Relaxed structures from a DFT study of In on Si's site at the coherent twin boundary on (111) in SiC (F-43m)

They can include metastable forms and reference structures, such as a clean host or a free molecule. Learned potentials proposed many of the starting structures, and made any amorphous part.

A guest at one site (C168InSi167, charge -1), relaxed in r2SCAN:
336
Lattice="9.2414 -5.3355 0 0 10.671 0 0 0 35.2273" pbc="T T T"
C 4.612 -2.662 1.86
C 7.7 -2.669 1.866
C 0 0 1.869
C 3.08 0.002 1.866
C 6.161 0 1.871
C 1.541 2.667 1.866
C 4.63 2.673 1.86
C 7.703 2.668 1.866
C 0 5.326 1.86
C 3.081 5.336 1.871
C 6.162 5.338 1.866
C 1.538 8.004 1.866
Si 6.15 -3.55 2.49
Si 1.539 -0.888 2.507
Si 4.617 -0.886 2.504
Si 7.701 -0.893 2.504
Si 0 1.778 2.507
Si 3.092 1.785 2.49
Si 6.165 1.781 2.504
Si 1.541 4.442 2.504
Si 4.625 4.449 2.504
Si 7.702 4.447 2.507
Si 0 7.102 2.49
Si 3.076 7.117 2.504
C 6.137 -3.543 4.353
C 1.538 -0.887 4.387
C 4.615 -0.883 4.386
C 7.699 -0.897 4.385
C 0 1.776 4.387
C 3.104 1.793 4.353
C 6.169 1.781 4.385
C 1.542 4.439 4.386
C 7.703 4.448 4.387
C 4.627 4.453 4.386
C 0 7.087 4.353
C 3.072 7.117 4.386
Si 7.67 -4.428 5.004
Si 3.073 -1.774 5.023
Si 6.151 -1.776 5.017
Si 1.572 0.908 5.004
Si 4.628 0.898 5.018
Si 7.704 0.88 5.017
Si 0 3.549 5.023
Si 3.091 3.56 5.017
Si 6.168 3.562 5.023
Si 1.537 6.215 5.017
Si 4.613 6.233 5.018
Si 0 8.857 5.004
C 7.51 -4.335 6.825
C 1.731 1 6.825
C 0 8.672 6.825
C 3.069 -1.772 6.908
C 6.132 -1.752 6.905
C 4.657 0.902 6.905
C 7.693 0.852 6.904
C 0 3.545 6.908
C 3.109 3.584 6.905
C 6.172 3.564 6.908
C 1.548 6.188 6.905
C 4.584 6.237 6.905
Si 4.607 -2.66 7.534
Si 7.664 -2.653 7.525
In 0 0 7.544
Si 3.111 0.026 7.525
Si 6.161 0.001 7.535
Si 7.707 2.629 7.525
Si 1.577 2.683 7.525
Si 4.634 2.676 7.534
Si 0 5.321 7.534
Si 3.08 5.336 7.535
Si 6.13 5.361 7.525
Si 1.534 7.964 7.525
C 4.617 -2.665 9.435
C 7.697 -2.671 9.434
C 3.079 0.006 9.434
C 6.161 0.001 9.438
C 1.544 2.664 9.434
C 4.624 2.67 9.435
C 7.706 2.667 9.434
C 0 5.332 9.435
C 3.08 5.336 9.438
C 6.162 5.342 9.434
C 1.534 8.002 9.434
C 0 0.001 9.675
Si 3.074 -1.774 10.05
Si 0 3.55 10.05
Si 6.167 3.561 10.05
Si 7.698 -4.444 10.103
Si 6.16 -1.78 10.057
Si 1.543 0.892 10.103
Si 4.619 0.891 10.057
Si 7.703 0.89 10.057
Si 3.081 3.556 10.057
Si 1.538 6.226 10.057
Si 4.622 6.227 10.057
Si 0 8.889 10.103
C 7.681 -4.434 11.993
C 3.077 -1.776 11.95
C 6.157 -1.777 11.955
C 1.559 0.901 11.993
C 4.623 0.893 11.955
C 7.702 0.886 11.955
C 0 3.554 11.95
C 3.084 3.558 11.955
C 6.164 3.559 11.95
C 1.538 6.222 11.955
C 4.618 6.229 11.955
C 0 8.871 11.993
Si 6.151 -3.551 12.593
Si 1.54 -0.889 12.587
Si 4.618 -0.886 12.573
Si 7.7 -0.892 12.573
Si 0 1.779 12.587
Si 3.089 1.785 12.593
Si 6.164 1.78 12.573
Si 1.54 4.443 12.573
Si 4.623 4.449 12.573
Si 7.701 4.447 12.587
Si 0 7.104 12.593
Si 3.077 7.116 12.573
C 6.153 -3.552 14.484
C 1.541 -0.889 14.48
C 4.619 -0.887 14.47
C 7.701 -0.891 14.47
C 0 1.781 14.48
C 3.088 1.784 14.484
C 6.163 1.78 14.47
C 1.54 4.445 14.47
C 4.622 4.448 14.47
C 7.699 4.446 14.48
C 0 7.106 14.484
C 3.078 7.115 14.47
Si 4.616 -2.664 15.097
Si 7.699 -2.667 15.097
Si 0 0.001 15.097
Si 3.081 0.002 15.097
Si 6.161 0.001 15.09
Si 1.542 2.668 15.097
Si 4.625 2.671 15.097
Si 7.702 2.666 15.097
Si 0 5.331 15.097
Si 3.08 5.336 15.09
Si 6.159 5.338 15.097
Si 1.539 8.002 15.097
C 4.617 -2.665 16.989
C 7.7 -2.667 16.989
C 0 0.001 16.99
C 3.081 0.001 16.989
C 6.161 0.001 16.985
C 1.541 2.669 16.989
C 4.623 2.67 16.989
C 7.701 2.667 16.989
C 0 5.333 16.989
C 3.08 5.336 16.985
C 6.16 5.337 16.989
C 1.54 8.003 16.989
Si 7.7 -4.445 17.61
Si 3.079 -1.777 17.612
Si 6.159 -1.777 17.609
Si 1.54 0.89 17.61
Si 4.621 0.891 17.609
Si 7.701 0.889 17.609
Si 0 3.556 17.612
Si 3.081 3.558 17.609
Si 6.162 3.558 17.612
Si 1.54 6.224 17.609
Si 4.619 6.226 17.609
Si 0 8.893 17.61
C 7.701 -4.446 19.501
C 3.08 -1.778 19.502
C 6.16 -1.778 19.5
C 1.54 0.89 19.501
C 4.621 0.89 19.5
C 7.701 0.889 19.5
C 0 3.557 19.502
C 3.081 3.558 19.5
C 6.161 3.558 19.502
C 1.54 6.225 19.5
C 4.62 6.226 19.5
C 0 8.893 19.501
Si 6.16 -3.556 20.124
Si 1.54 -0.889 20.125
Si 4.62 -0.888 20.124
Si 7.701 -0.889 20.124
Si 0 1.779 20.125
Si 3.081 1.779 20.124
Si 6.161 1.779 20.124
Si 1.54 4.446 20.124
Si 4.621 4.447 20.124
Si 7.701 4.447 20.125
Si 0 7.114 20.124
Si 3.08 7.115 20.124
C 6.161 -3.556 22.013
C 1.54 -0.889 22.014
C 4.621 -0.889 22.013
C 7.701 -0.889 22.013
C 0 1.779 22.014
C 3.081 1.779 22.013
C 6.161 1.779 22.013
C 1.54 4.447 22.013
C 4.621 4.447 22.013
C 7.701 4.447 22.014
C 0 7.114 22.013
C 3.08 7.114 22.013
Si 4.621 -2.667 22.638
Si 7.701 -2.667 22.638
Si 0 0 22.639
Si 3.08 0.001 22.638
Si 6.161 0 22.638
Si 1.54 2.668 22.638
Si 4.621 2.668 22.638
Si 7.701 2.668 22.638
Si 0 5.336 22.638
Si 3.08 5.336 22.638
Si 6.161 5.336 22.638
Si 1.54 8.004 22.638
C 4.621 -2.667 24.524
C 7.701 -2.667 24.524
C 0 0 24.525
C 3.081 0.001 24.524
C 6.161 0 24.524
C 1.54 2.668 24.524
C 4.621 2.668 24.524
C 7.701 2.668 24.524
C 0 5.336 24.524
C 3.081 5.336 24.524
C 6.161 5.336 24.524
C 1.54 8.004 24.524
Si 7.701 -4.446 25.156
Si 3.081 -1.778 25.156
Si 6.161 -1.778 25.156
Si 1.54 0.89 25.156
Si 4.621 0.89 25.156
Si 7.701 0.89 25.156
Si 0 3.557 25.156
Si 3.081 3.557 25.156
Si 6.161 3.557 25.156
Si 1.54 6.225 25.156
Si 4.621 6.225 25.156
Si 0 8.893 25.156
C 7.701 -4.446 27.047
C 3.081 -1.778 27.047
C 6.161 -1.778 27.047
C 1.541 0.89 27.047
C 4.621 0.89 27.047
C 7.701 0.89 27.047
C 0 3.557 27.047
C 3.081 3.557 27.047
C 6.161 3.557 27.047
C 1.54 6.225 27.047
C 4.621 6.225 27.047
C 0 8.893 27.047
Si 4.621 -2.667 27.674
Si 7.701 -2.667 27.674
Si 0 0 27.673
Si 3.081 0.001 27.674
Si 6.161 0 27.674
Si 1.541 2.668 27.674
Si 4.621 2.668 27.674
Si 7.701 2.668 27.674
Si 0 5.336 27.674
Si 3.081 5.336 27.674
Si 6.161 5.336 27.674
Si 1.54 8.004 27.674
C 4.621 -2.667 29.557
C 7.701 -2.667 29.557
C 0 0 29.555
C 3.081 0.001 29.557
C 6.161 0 29.556
C 1.541 2.668 29.557
C 4.621 2.668 29.557
C 7.702 2.668 29.557
C 0 5.336 29.557
C 3.081 5.336 29.556
C 6.161 5.336 29.557
C 1.54 8.004 29.557
Si 6.161 -3.557 30.188
Si 1.54 -0.889 30.187
Si 4.621 -0.889 30.188
Si 7.701 -0.889 30.188
Si 0 1.779 30.187
Si 3.081 1.779 30.188
Si 6.161 1.779 30.188
Si 1.541 4.447 30.188
Si 4.621 4.447 30.188
Si 7.702 4.447 30.187
Si 0 7.114 30.188
Si 3.081 7.114 30.188
C 6.161 -3.557 32.07
C 1.54 -0.888 32.068
C 4.621 -0.889 32.069
C 7.701 -0.889 32.069
C 0 1.778 32.068
C 3.081 1.779 32.07
C 6.161 1.779 32.069
C 1.541 4.447 32.069
C 4.621 4.447 32.069
C 7.702 4.447 32.068
C 0 7.114 32.07
C 3.081 7.114 32.069
Si 7.702 -4.446 32.701
Si 3.08 -1.778 32.7
Si 6.161 -1.778 32.702
Si 1.54 0.89 32.701
Si 4.621 0.89 32.702
Si 7.701 0.889 32.702
Si 0 3.556 32.7
Si 3.081 3.558 32.702
Si 6.162 3.558 32.7
Si 1.541 6.225 32.702
Si 4.621 6.225 32.702
Si 0 8.893 32.701
C 7.702 -4.446 34.581
C 3.078 -1.777 34.578
C 6.161 -1.778 34.582
C 1.54 0.889 34.581
C 4.622 0.89 34.582
C 7.701 0.889 34.582
C 0 3.555 34.578
C 3.081 3.558 34.582
C 6.163 3.559 34.578
C 1.54 6.225 34.582
C 4.62 6.226 34.582
C 0 8.893 34.581
Si 4.617 -2.665 35.212
Si 7.702 -2.668 35.215
Si 0 0 35.217
Si 3.08 0 35.215
Si 6.161 0 35.218
Si 1.54 2.668 35.215
Si 4.625 2.671 35.212
Si 7.702 2.669 35.215
Si 0 5.331 35.212
Si 3.081 5.336 35.218
Si 6.162 5.336 35.215
Si 1.54 8.004 35.215

A guest at one site (C168InSi167, charge -1), relaxed in r2SCAN:
336
Lattice="9.2414 -5.3355 0 0 10.671 0 0 0 35.2273" pbc="T T T"
C 4.62 -2.667 1.866
C 7.702 -2.668 1.869
C 0.001 0 1.869
C 3.08 0 1.869
C 6.16 0.001 1.866
C 1.54 2.668 1.869
C 4.621 2.668 1.869
C 7.703 2.668 1.866
C 0 5.335 1.866
C 3.081 5.335 1.866
C 6.162 5.337 1.866
C 1.54 8.004 1.869
Si 6.16 -3.555 2.5
Si 1.541 -0.888 2.505
Si 4.621 -0.889 2.502
Si 7.7 -0.888 2.5
Si 0.001 1.778 2.505
Si 3.08 1.778 2.505
Si 6.163 1.78 2.5
Si 1.54 4.446 2.502
Si 4.623 4.447 2.5
Si 7.702 4.447 2.502
Si 0.001 7.112 2.5
Si 3.08 7.112 2.5
C 6.158 -3.554 4.377
C 1.54 -0.889 4.384
C 4.62 -0.889 4.38
C 7.697 -0.887 4.377
C 0 1.779 4.384
C 3.08 1.779 4.384
C 6.165 1.782 4.377
C 1.54 4.446 4.38
C 4.625 4.448 4.377
C 7.702 4.447 4.38
C 0.001 7.11 4.377
C 3.08 7.11 4.377
Si 7.696 -4.443 5.011
Si 6.159 -1.777 5.017
Si 9.236 -1.775 5.011
Si 1.54 0.889 5.033
Si 4.626 0.893 5.011
Si 7.701 0.889 5.014
Si 3.086 3.56 5.011
Si 6.163 3.558 5.017
Si 1.54 6.223 5.017
Si 4.621 6.225 5.014
Si 0 8.886 5.011
Si 3.08 8.886 5.011
C 6.159 -1.777 6.899
C 9.23 -1.769 6.88
C 1.54 0.889 6.92
C 4.634 0.895 6.88
C 7.701 0.889 6.893
C 9.239 3.543 6.88
C 3.092 3.566 6.88
C 6.162 3.558 6.899
C 1.54 6.223 6.899
C 4.621 6.225 6.893
C 7.688 6.23 6.88
C 3.083 8.878 6.88
Si 7.703 -2.669 7.532
Si 3.112 -0.018 7.523
Si 6.166 0.001 7.539
Si 9.238 0.004 7.539
Si 1.54 2.704 7.523
Si 4.619 2.667 7.532
Si 7.699 2.663 7.539
Si 3.084 5.34 7.539
Si 6.156 5.336 7.539
Si 9.21 5.317 7.523
Si 1.54 8.006 7.532
Si 4.623 7.999 7.539
C 3.275 -0.112 9.348
C 1.54 2.892 9.348
C 9.047 5.223 9.348
C 7.709 -2.672 9.425
C 6.197 -0.007 9.431
C 9.229 0.035 9.431
C 7.676 2.64 9.431
C 4.613 2.663 9.425
C 6.124 5.328 9.431
C 3.092 5.371 9.431
C 1.54 8.013 9.425
C 4.645 7.975 9.431
Si 3.112 -1.796 10.043
Si 4.651 0.871 10.043
Si 9.21 3.54 10.043
Si 0 3.593 10.043
Si 3.08 3.593 10.043
Si 7.67 6.206 10.043
Si 6.17 -1.784 10.051
In 1.54 0.889 10.073
Si 7.701 0.889 10.059
Si 6.151 3.552 10.05
Si 1.54 6.236 10.051
Si 4.62 6.225 10.059
C 7.702 -4.446 11.948
C 3.079 -1.777 11.948
C 6.162 -1.779 11.947
C 4.619 0.89 11.948
C 0 3.556 11.948
C 3.08 3.556 11.948
C 6.159 3.556 11.947
C 1.54 6.226 11.947
C 0.001 8.894 11.948
C 7.701 0.889 11.954
C 4.62 6.225 11.954
C 1.54 0.889 12.198
Si 6.163 -3.557 12.573
Si 9.237 -3.555 12.618
Si 4.618 -0.888 12.569
Si 7.703 -0.891 12.573
Si 3.084 1.781 12.618
Si 6.158 1.778 12.573
Si 1.54 4.444 12.569
Si 4.618 4.444 12.573
Si 7.703 4.448 12.569
Si 0 7.117 12.573
Si 3.079 7.117 12.573
Si 1.54 9.778 12.618
C 6.159 -3.554 14.471
C 9.22 -3.545 14.509
C 4.619 -0.888 14.469
C 7.697 -0.889 14.471
C 3.1 1.791 14.509
C 6.162 1.781 14.471
C 1.54 4.445 14.469
C 4.623 4.447 14.471
C 7.702 4.447 14.469
C 0.001 7.111 14.471
C 3.078 7.111 14.471
C 1.54 9.758 14.509
Si 4.617 -2.667 15.09
Si 7.691 -2.662 15.11
Si -0.001 0 15.102
Si 3.08 0 15.102
Si 6.159 0.002 15.09
Si 9.24 -0.002 15.09
Si 1.54 2.668 15.102
Si 4.629 2.673 15.11
Si 7.703 2.669 15.09
Si 3.081 5.333 15.09
Si 6.162 5.338 15.09
Si 1.54 7.993 15.11
C 4.618 -2.667 16.987
C 7.693 -2.663 17
C 3.081 -0.001 16.996
C 6.159 0.002 16.987
C 9.24 -0.001 16.987
C 1.54 2.67 16.996
C 4.628 2.673 17
C 7.702 2.669 16.987
C 3.08 5.334 16.987
C 6.162 5.337 16.987
C 9.239 5.335 16.996
C 1.54 7.995 17
Si 7.699 -4.444 17.613
Si 6.156 -1.775 17.614
Si 9.239 -1.778 17.613
Si 1.54 0.89 17.613
Si 4.621 0.891 17.613
Si 7.7 0.89 17.607
Si 3.082 3.557 17.613
Si 6.165 3.56 17.614
Si 1.54 6.22 17.614
Si 4.62 6.225 17.607
Si 0 8.891 17.613
Si 3.079 8.891 17.613
C 7.7 -4.445 19.505
C 3.08 -1.779 19.505
C 6.157 -1.776 19.506
C 9.24 -1.778 19.505
C 1.54 0.89 19.505
C 4.621 0.89 19.505
C 7.7 0.89 19.501
C 3.08 3.558 19.505
C 6.163 3.559 19.506
C 1.54 6.222 19.506
C 4.62 6.225 19.501
C -0.001 8.892 19.505
Si 6.159 -3.556 20.125
Si 9.24 -3.556 20.126
Si 1.54 -0.889 20.126
Si 4.619 -0.888 20.128
Si 7.699 -0.888 20.125
Si 3.08 1.779 20.126
Si 6.161 1.78 20.125
Si 1.54 4.445 20.128
Si 4.621 4.447 20.125
Si 7.702 4.447 20.128
Si -0.001 7.113 20.125
Si 3.08 7.113 20.125
C 6.16 -3.556 22.016
C 1.54 -0.889 22.017
C 4.619 -0.888 22.018
C 7.7 -0.888 22.016
C -0.001 1.779 22.017
C 3.08 1.779 22.017
C 6.161 1.779 22.016
C 1.54 4.446 22.018
C 4.621 4.447 22.016
C 7.701 4.447 22.018
C -0.001 7.114 22.016
C 3.08 7.114 22.016
Si 4.62 -2.667 22.64
Si 7.7 -2.667 22.639
Si 0 0.001 22.64
Si 3.08 0.001 22.64
Si 6.16 0.001 22.64
Si 1.54 2.668 22.64
Si 4.62 2.668 22.639
Si 7.701 2.668 22.64
Si -0.001 5.336 22.64
Si 3.08 5.336 22.64
Si 6.161 5.336 22.64
Si 1.54 8.003 22.639
C 4.62 -2.667 24.528
C 7.701 -2.667 24.527
C 0 0.001 24.528
C 3.08 0.001 24.528
C 6.16 0.001 24.528
C 1.54 2.668 24.528
C 4.62 2.668 24.527
C 7.701 2.668 24.528
C -0.001 5.336 24.528
C 3.08 5.336 24.528
C 6.161 5.336 24.528
C 1.54 8.004 24.527
Si 7.701 -4.446 25.158
Si 3.08 -1.778 25.158
Si 6.16 -1.778 25.158
Si 1.54 0.89 25.158
Si 4.62 0.89 25.158
Si 7.701 0.89 25.158
Si 0 3.558 25.158
Si 3.08 3.558 25.158
Si 6.161 3.558 25.158
Si 1.54 6.225 25.158
Si 4.62 6.225 25.158
Si 0 8.893 25.158
C 7.701 -4.446 27.05
C 3.08 -1.778 27.05
C 6.161 -1.778 27.05
C 1.54 0.89 27.05
C 4.62 0.89 27.05
C 7.701 0.89 27.05
C 0 3.558 27.05
C 3.08 3.558 27.05
C 6.161 3.558 27.05
C 1.54 6.225 27.05
C 4.62 6.225 27.05
C 0 8.893 27.05
Si 4.621 -2.667 27.675
Si 7.701 -2.667 27.675
Si 0 0.001 27.675
Si 3.08 0.001 27.675
Si 6.161 0.001 27.675
Si 1.54 2.668 27.675
Si 4.621 2.668 27.675
Si 7.701 2.668 27.675
Si 0 5.336 27.675
Si 3.08 5.336 27.675
Si 6.161 5.336 27.675
Si 1.54 8.004 27.675
C 4.621 -2.667 29.559
C 7.701 -2.667 29.559
C 0 0.001 29.559
C 3.081 0.001 29.559
C 6.161 0.001 29.559
C 1.54 2.668 29.559
C 4.621 2.668 29.559
C 7.701 2.668 29.559
C 0 5.336 29.559
C 3.08 5.336 29.559
C 6.161 5.336 29.559
C 1.54 8.004 29.559
Si 6.161 -3.556 30.188
Si 1.54 -0.889 30.188
Si 4.621 -0.889 30.188
Si 7.701 -0.889 30.188
Si 0 1.779 30.188
Si 3.08 1.779 30.188
Si 6.161 1.779 30.188
Si 1.54 4.447 30.188
Si 4.621 4.447 30.188
Si 7.701 4.447 30.188
Si 0 7.115 30.188
Si 3.08 7.115 30.188
C 6.161 -3.557 32.071
C 1.54 -0.889 32.071
C 4.621 -0.889 32.071
C 7.701 -0.889 32.071
C 0 1.779 32.071
C 3.08 1.779 32.071
C 6.161 1.779 32.071
C 1.54 4.447 32.071
C 4.621 4.447 32.071
C 7.701 4.447 32.071
C 0 7.115 32.071
C 3.081 7.115 32.071
Si 7.702 -4.446 32.702
Si 3.081 -1.778 32.702
Si 6.161 -1.778 32.702
Si 1.54 0.89 32.702
Si 4.621 0.89 32.702
Si 7.701 0.89 32.702
Si 0 3.557 32.702
Si 3.081 3.557 32.702
Si 6.161 3.557 32.702
Si 1.54 6.225 32.702
Si 4.621 6.225 32.702
Si 0 8.893 32.702
C 7.702 -4.446 34.583
C 3.08 -1.778 34.583
C 6.161 -1.778 34.583
C 1.541 0.89 34.584
C 4.621 0.89 34.583
C 7.701 0.89 34.583
C 0 3.557 34.583
C 3.081 3.557 34.583
C 6.161 3.557 34.583
C 1.541 6.225 34.583
C 4.621 6.225 34.583
C 0.001 8.893 34.583
Si 4.621 -2.667 35.215
Si 7.702 -2.668 35.216
Si 0.001 0.001 35.216
Si 3.081 0.001 35.216
Si 6.161 0.001 35.215
Si 1.541 2.668 35.216
Si 4.621 2.668 35.216
Si 7.702 2.668 35.215
Si 0 5.335 35.215
Si 3.081 5.335 35.215
Si 6.162 5.336 35.215
Si 1.541 8.004 35.216
